Relaxed point defects in C (R-3m)

Each is one defect in a periodic cell, named by the atoms that it adds and removes. Nearby atoms may have rearranged, and its site needn't be the most stable one. Unless it was free, the lattice is the bulk crystal's, which may come from another functional.

Au in place of one C atom (AuC59, charge -1), loosely relaxed in r2SCAN+rVV10:
60
Lattice="-4.5752 -7.9244 0 -9.1504 0 0 -4.5752 -2.6415 -8.1698" pbc="T T T"
C -9.655 -3.953 -7.259
C -8.354 -6.512 -7.176
C -7.607 -5.338 -7.181
C -8.254 -4.075 -7.216
C -9.793 -6.425 -7.146
C -10.449 -5.177 -7.137
C -10.274 -2.748 -6.81
C -7.938 -7.647 -6.418
C -10.29 -7.515 -6.375
C -11.662 -5.099 -6.392
C -7.456 -3.173 -6.414
C -6.435 -5.204 -6.349
Au -12.153 -3.116 -6.174
C -9.137 -8.267 -5.875
C -6.277 -3.843 -5.93
C -9.528 -1.951 -5.909
C -8.146 -2.175 -5.751
C -6.823 -7.506 -5.609
C -11.411 -7.375 -5.589
C -6.086 -6.325 -5.59
C -12.105 -6.132 -5.575
C -14.634 -9.339 -4.621
C -9.146 -8.793 -4.632
C -5.655 -3.502 -4.61
C -4.038 -3.387 -4.352
C -7.747 -1.73 -4.41
C -6.604 -8.315 -4.331
C -11.638 -8.185 -4.336
C -5.404 -6.163 -4.296
C -12.934 -6.068 -4.306
C -10.361 -8.916 -3.773
C -7.916 -8.947 -3.771
C -6.498 -2.437 -3.804
C -5.479 -4.74 -3.684
C -9.074 -1.738 -3.661
C -13.079 -4.69 -3.621
C -3.205 -2.493 -3.586
C -12.248 -7.124 -3.478
C -6.075 -7.188 -3.434
C -6.856 -3.186 -2.56
C -9.86 -8.392 -2.48
C -8.457 -8.379 -2.474
C -12.24 -4.471 -2.467
C -6.235 -4.439 -2.502
C -11.64 -3.187 -2.548
C -9.203 -2.302 -2.388
C -11.789 -6.867 -2.231
C -6.571 -6.857 -2.21
C -10.389 -2.987 -1.888
C -8.038 -3.006 -1.836
C -10.579 -7.506 -1.708
C -7.761 -7.51 -1.674
C -11.766 -5.505 -1.713
C -6.621 -5.478 -1.693
C -10.59 -5.301 -0.961
C -9.922 -4.072 -1.047
C -8.489 -4.076 -1.004
C -9.875 -6.555 -0.91
C -8.481 -6.561 -0.887
C -7.788 -5.298 -0.92

Au in place of one C atom (AuC59, charge +1), loosely relaxed in r2SCAN+rVV10:
60
Lattice="-4.5752 -7.9244 0 -9.1504 0 0 -4.5752 -2.6415 -8.1698" pbc="T T T"
C -9.66 -3.953 -7.265
C -8.351 -6.499 -7.192
C -9.791 -6.428 -7.156
C -7.605 -5.323 -7.197
C -10.447 -5.176 -7.15
C -8.258 -4.064 -7.243
C -10.297 -2.747 -6.804
C -7.941 -7.605 -6.392
C -10.288 -7.521 -6.395
C -6.435 -5.207 -6.356
C -11.666 -5.097 -6.411
C -7.484 -3.17 -6.414
Au -12.17 -3.128 -6.192
C -9.135 -8.268 -5.885
C -6.343 -3.872 -5.87
C -9.588 -1.991 -5.859
C -8.183 -2.24 -5.683
C -6.811 -7.506 -5.6
C -11.417 -7.38 -5.62
C -6.095 -6.316 -5.567
C -12.111 -6.133 -5.599
C -14.639 -9.329 -4.598
C -9.14 -8.771 -4.631
C -5.652 -3.498 -4.603
C -11.63 -8.189 -4.359
C -4.023 -3.407 -4.383
C -7.739 -1.739 -4.392
C -6.603 -8.306 -4.319
C -5.398 -6.155 -4.288
C -12.928 -6.079 -4.323
C -10.357 -8.912 -3.773
C -7.91 -8.942 -3.771
C -6.482 -2.43 -3.79
C -5.453 -4.734 -3.664
C -13.057 -4.7 -3.646
C -3.209 -2.494 -3.597
C -9.064 -1.726 -3.637
C -12.241 -7.135 -3.497
C -6.061 -7.18 -3.424
C -11.642 -3.181 -2.56
C -9.849 -8.383 -2.487
C -8.445 -8.373 -2.472
C -12.226 -4.476 -2.492
C -6.213 -4.432 -2.484
C -6.838 -3.179 -2.542
C -9.199 -2.306 -2.385
C -11.776 -6.866 -2.252
C -6.564 -6.852 -2.204
C -10.396 -2.994 -1.89
C -8.031 -3.008 -1.834
C -10.577 -7.505 -1.716
C -7.755 -7.502 -1.668
C -11.763 -5.504 -1.731
C -6.618 -5.476 -1.686
C -10.594 -5.303 -0.961
C -9.929 -4.073 -1.048
C -8.492 -4.075 -1.01
C -9.878 -6.553 -0.912
C -8.484 -6.557 -0.885
C -7.787 -5.294 -0.914

Au in place of one C atom (AuC59, charge -3), loosely relaxed in r2SCAN+rVV10:
60
Lattice="-4.5752 -7.9244 0 -9.1504 0 0 -4.5752 -2.6415 -8.1698" pbc="T T T"
C -9.769 -6.652 -7.192
C -8.351 -6.588 -7.161
C -10.595 -5.511 -7.235
C -7.708 -5.361 -7.157
C -9.909 -4.179 -7.153
C -8.506 -4.161 -7.135
C -11.938 -5.604 -6.76
C -10.594 -3.096 -6.492
C -10.136 -7.807 -6.402
C -6.515 -5.153 -6.411
C -7.788 -3.185 -6.374
C -7.871 -7.669 -6.335
Au -12.495 -3.809 -6.011
C -8.958 -8.472 -5.909
C -12.25 -6.684 -5.909
C -6.578 -3.814 -5.867
C -11.344 -7.739 -5.741
C -6.719 -7.412 -5.58
C -6.076 -6.185 -5.594
C -8.461 -2.273 -5.596
C -9.877 -2.245 -5.639
C -8.942 -9.197 -4.595
C -12.988 -6.527 -4.605
C -6.104 -3.534 -4.638
C -11.499 -8.298 -4.399
C -3.661 -2.688 -4.375
C -6.517 -8.085 -4.287
C -5.249 -5.985 -4.321
C -7.862 -1.692 -4.344
C -10.355 -1.587 -4.333
C -10.277 -9.012 -3.784
C -5.344 -4.516 -3.779
C -6.596 -2.428 -3.771
C -7.775 -8.73 -3.664
C -12.197 -7.169 -3.653
C -3.998 -3.909 -3.677
C -11.624 -2.156 -3.64
C -9.094 -1.669 -3.497
C -5.954 -7.001 -3.427
C -12.173 -4.183 -2.62
C -9.806 -8.334 -2.528
C -8.414 -8.24 -2.467
C -6.112 -4.342 -2.476
C -6.799 -3.125 -2.479
C -11.4 -3.011 -2.489
C -11.76 -6.747 -2.38
C -9.095 -2.209 -2.252
C -6.495 -6.733 -2.199
C -11.732 -5.355 -1.94
C -10.568 -7.379 -1.834
C -7.699 -7.378 -1.659
C -6.533 -5.377 -1.675
C -10.265 -2.894 -1.726
C -7.938 -2.93 -1.725
C -10.577 -5.202 -1.074
C -9.864 -6.44 -1.014
C -9.855 -4.005 -0.974
C -8.456 -6.442 -0.916
C -7.718 -5.208 -0.892
C -8.412 -4.004 -0.92

Au in place of one C atom (AuC59, charge -2, atomic moments summing to 0.7 μB), loosely relaxed in r2SCAN+rVV10:
60
Lattice="-4.5752 -7.9244 0 -9.1504 0 0 -4.5752 -2.6415 -8.1698" pbc="T T T"
C -9.768 -6.64 -7.19
C -8.346 -6.582 -7.161
C -10.578 -5.49 -7.228
C -7.698 -5.356 -7.16
C -9.896 -4.18 -7.144
C -8.49 -4.153 -7.135
C -11.929 -5.566 -6.763
C -10.572 -3.118 -6.459
C -10.14 -7.796 -6.402
C -6.506 -5.152 -6.406
C -7.781 -3.178 -6.37
C -7.87 -7.669 -6.339
Au -12.584 -3.718 -6.244
C -8.962 -8.482 -5.926
C -12.237 -6.626 -5.887
C -6.563 -3.806 -5.867
C -11.345 -7.705 -5.737
C -6.715 -7.42 -5.586
C -6.076 -6.188 -5.591
C -8.457 -2.267 -5.594
C -9.876 -2.248 -5.621
C -8.943 -9.213 -4.609
C -12.97 -6.477 -4.593
C -6.106 -3.532 -4.629
C -11.508 -8.283 -4.402
C -3.666 -2.746 -4.364
C -6.512 -8.1 -4.293
C -5.252 -5.977 -4.32
C -7.865 -1.683 -4.338
C -10.354 -1.595 -4.323
C -10.278 -9.011 -3.796
C -5.353 -4.519 -3.773
C -6.603 -2.427 -3.767
C -7.778 -8.757 -3.679
C -12.19 -7.15 -3.647
C -4.014 -3.904 -3.607
C -11.624 -2.189 -3.648
C -9.095 -1.673 -3.487
C -5.954 -7.006 -3.432
C -12.195 -4.187 -2.575
C -9.807 -8.331 -2.546
C -8.41 -8.252 -2.485
C -6.119 -4.344 -2.474
C -6.801 -3.124 -2.475
C -11.393 -3.022 -2.485
C -11.764 -6.746 -2.371
C -6.492 -6.74 -2.208
C -9.093 -2.218 -2.246
C -11.746 -5.368 -1.905
C -10.562 -7.389 -1.835
C -7.705 -7.387 -1.679
C -6.533 -5.384 -1.678
C -10.263 -2.909 -1.725
C -7.937 -2.937 -1.716
C -10.578 -5.219 -1.054
C -9.861 -6.458 -1.007
C -9.853 -4.025 -0.969
C -8.453 -6.46 -0.919
C -7.714 -5.223 -0.894
C -8.409 -4.017 -0.915

Au in place of one C atom (AuC59, atomic moments summing to 0.6 μB), loosely relaxed in r2SCAN+rVV10:
60
Lattice="-4.5752 -7.9244 0 -9.1504 0 0 -4.5752 -2.6415 -8.1698" pbc="T T T"
C -9.652 -3.949 -7.264
C -8.356 -6.498 -7.186
C -9.795 -6.419 -7.151
C -7.602 -5.328 -7.188
C -8.254 -4.065 -7.229
C -10.45 -5.168 -7.143
C -10.28 -2.742 -6.806
C -7.943 -7.616 -6.402
C -10.294 -7.511 -6.388
C -6.432 -5.204 -6.357
C -11.669 -5.094 -6.403
C -7.467 -3.166 -6.416
Au -12.157 -3.107 -6.172
C -9.141 -8.262 -5.88
C -6.304 -3.848 -5.898
C -9.551 -1.963 -5.89
C -8.156 -2.198 -5.719
C -6.821 -7.501 -5.604
C -11.417 -7.374 -5.605
C -6.092 -6.313 -5.581
C -12.113 -6.131 -5.589
C -14.641 -9.332 -4.618
C -9.144 -8.776 -4.631
C -5.653 -3.493 -4.597
C -4.035 -3.398 -4.372
C -7.746 -1.728 -4.398
C -6.604 -8.306 -4.327
C -11.641 -8.182 -4.348
C -5.406 -6.157 -4.291
C -12.937 -6.07 -4.316
C -10.364 -8.906 -3.776
C -7.913 -8.936 -3.771
C -6.492 -2.426 -3.794
C -5.474 -4.735 -3.674
C -9.074 -1.733 -3.653
C -13.074 -4.693 -3.632
C -3.214 -2.487 -3.596
C -12.252 -7.124 -3.487
C -6.078 -7.178 -3.428
C -11.647 -3.18 -2.56
C -9.861 -8.381 -2.485
C -8.458 -8.372 -2.474
C -12.24 -4.47 -2.479
C -6.229 -4.429 -2.492
C -6.851 -3.175 -2.55
C -9.206 -2.305 -2.394
C -11.792 -6.864 -2.242
C -6.575 -6.847 -2.205
C -10.4 -2.989 -1.896
C -8.038 -3.003 -1.835
C -10.585 -7.5 -1.713
C -7.765 -7.502 -1.671
C -11.77 -5.501 -1.723
C -6.622 -5.47 -1.688
C -9.929 -4.067 -1.054
C -10.597 -5.296 -0.964
C -8.494 -4.071 -1.007
C -8.488 -6.553 -0.887
C -9.882 -6.549 -0.914
C -7.791 -5.29 -0.917

Au in place of one C atom (AuC59, charge +3), loosely relaxed in r2SCAN+rVV10:
60
Lattice="-4.5752 -7.9244 0 -9.1504 0 0 -4.5752 -2.6415 -8.1698" pbc="T T T"
C -9.848 -6.498 -7.282
C -10.545 -5.264 -7.251
C -9.823 -4.014 -7.253
C -8.394 -6.485 -7.22
C -7.7 -5.272 -7.217
C -8.425 -4.024 -7.225
C -10.317 -7.598 -6.47
C -11.732 -5.128 -6.474
C -10.545 -3.075 -6.454
C -7.957 -7.574 -6.415
C -6.554 -5.132 -6.381
C -7.737 -3.101 -6.385
C -11.744 -3.753 -5.954
C -9.139 -8.289 -5.934
C -6.609 -3.808 -5.799
C -11.473 -7.453 -5.727
C -12.186 -6.219 -5.734
C -9.865 -2.155 -5.668
C -6.819 -7.43 -5.634
C -6.117 -6.211 -5.623
C -8.448 -2.191 -5.628
C -9.146 -8.844 -4.697
C -12.206 -3.478 -4.717
C -6.12 -3.532 -4.546
C -11.671 -8.17 -4.419
C -12.899 -6.037 -4.43
C -5.356 -6.02 -4.353
C -10.394 -1.626 -4.368
C -6.626 -8.153 -4.343
C -7.921 -1.632 -4.348
C -10.384 -8.904 -3.859
C -12.871 -4.538 -3.909
C -5.265 -4.523 -3.929
C -7.913 -8.918 -3.827
C -11.686 -2.37 -3.836
C -6.607 -2.357 -3.755
C -12.216 -7.059 -3.579
C -6.073 -7.034 -3.474
C -9.159 -1.726 -3.514
C -9.878 -8.369 -2.563
C -12.199 -4.356 -2.555
C -8.466 -8.389 -2.541
C -11.509 -3.11 -2.539
C -6.806 -2.887 -2.374
C -11.795 -6.813 -2.32
C -9.182 -2.307 -2.283
C -6.56 -6.798 -2.21
C -10.611 -7.493 -1.785
C -7.79 -7.483 -1.75
C -11.785 -5.451 -1.783
C -10.348 -3.009 -1.785
Au -5.268 -4.066 -1.736
C -7.994 -2.981 -1.738
C -6.511 -5.584 -1.451
C -9.917 -6.565 -0.955
C -10.616 -5.315 -0.966
C -9.891 -4.107 -0.985
C -8.518 -6.575 -0.936
C -7.772 -5.342 -0.867
C -8.459 -4.105 -0.932

Au in place of one C atom (AuC59, charge +2, atomic moments summing to 0.7 μB), relaxed in r2SCAN+rVV10:
60
Lattice="-4.5752 -7.9244 0 -9.1504 0 0 -4.5752 -2.6415 -8.1698" pbc="T T T"
C -9.853 -6.493 -7.297
C -10.55 -5.259 -7.258
C -8.396 -6.479 -7.22
C -7.701 -5.268 -7.204
C -9.825 -4.008 -7.249
C -8.427 -4.019 -7.213
C -10.323 -7.587 -6.479
C -11.738 -5.123 -6.482
C -10.55 -3.071 -6.453
C -7.964 -7.568 -6.417
C -6.563 -5.129 -6.358
C -7.743 -3.098 -6.373
C -11.753 -3.749 -5.958
C -9.147 -8.287 -5.941
C -6.614 -3.802 -5.775
C -11.481 -7.441 -5.739
C -12.199 -6.21 -5.743
C -9.872 -2.148 -5.669
C -6.833 -7.425 -5.625
C -6.132 -6.207 -5.599
C -8.457 -2.182 -5.628
C -9.16 -8.85 -4.712
C -12.221 -3.477 -4.724
C -6.145 -3.532 -4.516
C -11.682 -8.161 -4.436
C -12.914 -6.031 -4.433
C -10.407 -1.614 -4.374
C -7.929 -1.621 -4.354
C -6.64 -8.161 -4.346
C -5.373 -6.024 -4.325
C -10.398 -8.9 -3.877
C -12.889 -4.534 -3.908
C -5.289 -4.524 -3.873
C -7.929 -8.929 -3.834
C -11.693 -2.373 -3.843
C -6.639 -2.336 -3.756
C -12.223 -7.053 -3.59
C -6.077 -7.063 -3.456
C -9.17 -1.699 -3.513
C -9.889 -8.373 -2.582
C -12.198 -4.355 -2.565
C -11.498 -3.122 -2.556
C -8.486 -8.406 -2.548
C -6.788 -2.824 -2.353
C -11.798 -6.81 -2.334
C -9.18 -2.317 -2.305
C -6.56 -6.856 -2.186
C -10.619 -7.498 -1.799
C -11.776 -5.448 -1.797
C -10.338 -3.021 -1.808
C -7.8 -7.524 -1.739
Au -5.286 -4.068 -1.728
C -7.988 -2.958 -1.737
C -6.499 -5.631 -1.453
C -9.917 -6.577 -0.973
C -10.607 -5.319 -0.99
C -9.873 -4.118 -1.01
C -8.525 -6.593 -0.95
C -7.759 -5.363 -0.874
C -8.436 -4.11 -0.948
